Relaxed crystal structures

SrOsRhP2 (P3221), relaxed in r2SCAN:
{"group": "P3_221", "cell": {"a": 6.725, "c": 7.047}, "sites": [["Sr", "3a", 0.4002, 0, "2/3"], ["Os", "3b", 0.472, 0, "1/6"], ["Rh", "3a", 0.8692, 0, "2/3"], ["P", "6c", 0.1208, 0.7745, 0.0378]]}

NiSi4P3 (Pmm2), relaxed in r2SCAN:
{"group": "Pmm2", "cell": {"a": 3.614, "b": 7.452, "c": 5.32}, "sites": [["Ni", "1a", 0, 0, 0], ["P", "1c", 0.5, 0, 0.2317], ["Si", "2h", 0.5, 0.2423, 0.4842], ["P", "2g", 0, 0.2342, 0.7486], ["Si", "1b", 0, 0.5, 0.9573], ["Si", "1d", 0.5, 0.5, 0.2267]]}

NiSi2P3 (Cm), no spin, relaxed in r2SCAN:
{"group": "Cm", "cell": {"a": 6.281, "b": 11.059, "c": 5.914, "beta": 94.83}, "sites": [["Ni", "2a", 0.167, 0, 0.485], ["Ni", "2a", 0.8896, 0, 0.0496], ["Si", "4b", 0.3589, 0.1621, 0.0082], ["Si", "4b", 0.682, 0.1667, 0.5203], ["P", "4b", 0.3376, 0.1625, 0.3917], ["P", "4b", 0.7081, 0.1585, 0.9078], ["P", "2a", 0.1757, 0, 0.8581], ["P", "2a", 0.8318, 0, 0.3977]]}

NiSi4P3 (Pmmn), no spin, relaxed in r2SCAN:
{"group": "Pmmn", "origin": 1, "cell": {"a": 3.618, "b": 14.93, "c": 5.311}, "sites": [["Ni", "2a", 0, 0, 0.9148], ["P", "2b", 0, 0.5, 0.854], ["Si", "4e", 0, 0.3791, 0.6006], ["P", "4e", 0, 0.1172, 0.6642], ["Si", "4e", 0, 0.2516, 0.8646]]}

NiSi4P3 (Pmn21), relaxed in r2SCAN:
{"group": "Pmn2_1", "cell": {"a": 3.611, "b": 14.943, "c": 5.308}, "sites": [["Ni", "2a", 0, 0.3166, 0], ["P", "2a", 0, 0.6839, 0.7336], ["P", "2a", 0, 0.1991, 0.7496], ["P", "2a", 0, 0.4351, 0.752], ["Si", "2a", 0, 0.805, 0.9858], ["Si", "2a", 0, 0.5627, 0.9869], ["Si", "2a", 0, 0.0662, 0.9558], ["Si", "2a", 0, 0.9324, 0.724]]}

NiSi2AsP2 (Imm2), relaxed in PBEsol:
{"group": "Imm2", "cell": {"a": 3.517, "b": 11.251, "c": 5.406}, "sites": [["Ni", "2a", 0, 0, 0], ["Si", "4d", 0, 0.3295, 0.0219], ["As", "2b", 0, 0.5, 0.7643], ["P", "4d", 0, 0.1618, 0.7848]]}

NiSi2AsP2 (Imm2), relaxed in r2SCAN:
{"group": "Imm2", "cell": {"a": 3.539, "b": 11.266, "c": 5.406}, "sites": [["Ni", "2a", 0, 0, 0], ["Si", "4d", 0, 0.3299, 0.0211], ["As", "2b", 0, 0.5, 0.7642], ["P", "4d", 0, 0.1627, 0.7822]]}

Ni3Si6As2P7 (Imm2), relaxed in r2SCAN:
{"group": "Imm2", "cell": {"a": 3.531, "b": 33.62, "c": 5.364}, "sites": [["Ni", "2a", 0, 0, 0], ["Ni", "4d", 0, 0.3343, 0.9705], ["Si", "4d", 0, 0.4461, 0.9889], ["Si", "4d", 0, 0.1087, 0.9918], ["Si", "4d", 0, 0.2231, 0.9927], ["As", "4d", 0, 0.166, 0.7365], ["P", "2b", 0, 0.5, 0.7377], ["P", "4d", 0, 0.0526, 0.7544], ["P", "4d", 0, 0.3893, 0.755], ["P", "4d", 0, 0.2794, 0.7553]]}
